Relaxed structures: Ni3Sn with Au on 7 of 18 Ni sites

The cell and atoms relaxed within their starting symmetry. The learned potential PET-MAD chose the sites of any additives.

The crystal (Au7Ni11Sn6), relaxed in r2SCAN:
24
Lattice="7.1453 0.0688 0.0783 0.6916 7.1174 0.031 0.707 0.6006 7.1166" pbc="T T T"
Sn 3.638 5.349 0.521
Ni 5.91 6.61 0.649
Ni 6.687 1.959 0.671
Ni 2.118 3.121 0.725
Au 1.256 6.748 1.54
Ni 4.641 3.129 1.635
Sn 6.943 4.388 1.57
Au 3.067 0.882 1.851
Ni 5.008 5.791 2.897
Sn 5.57 0.937 2.986
Au 0.948 2.173 3.041
Au 2.794 4.308 3.071
Au 5.728 3.561 4.069
Ni 3.546 2.041 4.342
Au 7.49 5.713 4.268
Sn 3.126 6.796 4.454
Ni 5.474 7.028 5.445
Ni 3.884 4.573 5.535
Sn 1.552 3.369 5.621
Au 7.281 0.954 5.675
Ni 6.382 4.703 6.466
Ni 2.654 1.169 6.567
Sn 4.979 2.388 6.561
Ni 1.851 5.752 6.551
